Relaxed structures: LaPd3Si

In LaPd3Si, every Pd atom was replaced by Ni, Cu or Zn. Each began in the structure of LaPd3Si, and the atoms and the lattice relaxed within its symmetry.

LaPd3Si (P4mm), relaxed in PBEsol (our DFT code):
{"group": "P4mm", "cell": {"a": 4.128, "c": 5.355}, "sites": [["La", "1a", 0, 0, 0.9982], ["Pd", "1b", 0.5, 0.5, 0.148], ["Pd", "2c", 0, 0.5, 0.4897], ["Si", "1b", 0.5, 0.5, 0.7105]]}

LaPd3Si (P4mm), relaxed in vdW-DF3-opt1 (Quantum ESPRESSO):
{"group": "P4mm", "cell": {"a": 4.158, "c": 5.358}, "sites": [["La", "1a", 0, 0, 0.9988], ["Pd", "1b", 0.5, 0.5, 0.1471], ["Pd", "2c", 0, 0.5, 0.4903], ["Si", "1b", 0.5, 0.5, 0.7097]]}

LaNi3Si (P4mm), unstable to distortion according to a learned potential, relaxed in PBEsol (our DFT code):
{"group": "P4mm", "cell": {"a": 3.978, "c": 4.838}, "sites": [["La", "1a", 0, 0, 0.9999], ["Ni", "1b", 0.5, 0.5, 0.1771], ["Ni", "2c", 0, 0.5, 0.4776], ["Si", "1b", 0.5, 0.5, 0.704]]}

LaNi3Si (P4mm), unstable to distortion according to a learned potential, relaxed in vdW-DF3-opt1 (Quantum ESPRESSO):
{"group": "P4mm", "cell": {"a": 4.003, "c": 4.83}, "sites": [["La", "1a", 0, 0, 0.0011], ["Ni", "1b", 0.5, 0.5, 0.1764], ["Ni", "2c", 0, 0.5, 0.478], ["Si", "1b", 0.5, 0.5, 0.7027]]}

LaCu3Si (P4mm), relaxed in PBEsol (our DFT code):
{"group": "P4mm", "cell": {"a": 4.119, "c": 4.927}, "sites": [["Cu", "1b", 0.5, 0.5, 0.2007], ["Cu", "2c", 0, 0.5, 0.4775], ["La", "1a", 0, 0, 0.9669], ["Si", "1b", 0.5, 0.5, 0.7136]]}

LaCu3Si (P4mm), relaxed in vdW-DF3-opt1 (Quantum ESPRESSO):
{"group": "P4mm", "cell": {"a": 4.13, "c": 4.931}, "sites": [["Cu", "1b", 0.5, 0.5, 0.2], ["Cu", "2c", 0, 0.5, 0.477], ["La", "1a", 0, 0, 0.9682], ["Si", "1b", 0.5, 0.5, 0.7138]]}

LaZn3Si (P4mm), relaxed in PBEsol (our DFT code):
{"group": "P4mm", "cell": {"a": 4.103, "c": 5.418}, "sites": [["La", "1a", 0, 0, 0.9596], ["Si", "1b", 0.5, 0.5, 0.7444], ["Zn", "1b", 0.5, 0.5, 0.1942], ["Zn", "2c", 0, 0.5, 0.4689]]}

LaZn3Si (P4mm), relaxed in vdW-DF3-opt1 (Quantum ESPRESSO):
{"group": "P4mm", "cell": {"a": 4.112, "c": 5.426}, "sites": [["La", "1a", 0, 0, 0.961], ["Si", "1b", 0.5, 0.5, 0.7452], ["Zn", "1b", 0.5, 0.5, 0.1943], ["Zn", "2c", 0, 0.5, 0.4678]]}

LaNi3Si (P4mm), held on the lattice of LaPd3Si, relaxed in r2SCAN (our DFT code):
{"group": "P4mm", "cell": {"a": 4.214, "c": 5.301}, "sites": [["La", "1a", 0, 0, 0.0044], ["Ni", "1b", 0.5, 0.5, 0.1883], ["Ni", "2c", 0, 0.5, 0.4803], ["Si", "1b", 0.5, 0.5, 0.6827]]}

LaNi3Si (P4mm), held on the lattice of LaPd3Si, relaxed in PBEsol (our DFT code):
{"group": "P4mm", "cell": {"a": 4.128, "c": 5.354}, "sites": [["La", "1a", 0, 0, 0.002], ["Ni", "1b", 0.5, 0.5, 0.1815], ["Ni", "2c", 0, 0.5, 0.4805], ["Si", "1b", 0.5, 0.5, 0.6916]]}

LaNi3Si (P4mm), held on the lattice of LaPd3Si, relaxed in vdW-DF3-opt1 (Quantum ESPRESSO):
{"group": "P4mm", "cell": {"a": 4.158, "c": 5.359}, "sites": [["La", "1a", 0, 0, 0.0056], ["Ni", "1b", 0.5, 0.5, 0.1791], ["Ni", "2c", 0, 0.5, 0.4805], ["Si", "1b", 0.5, 0.5, 0.6903]]}
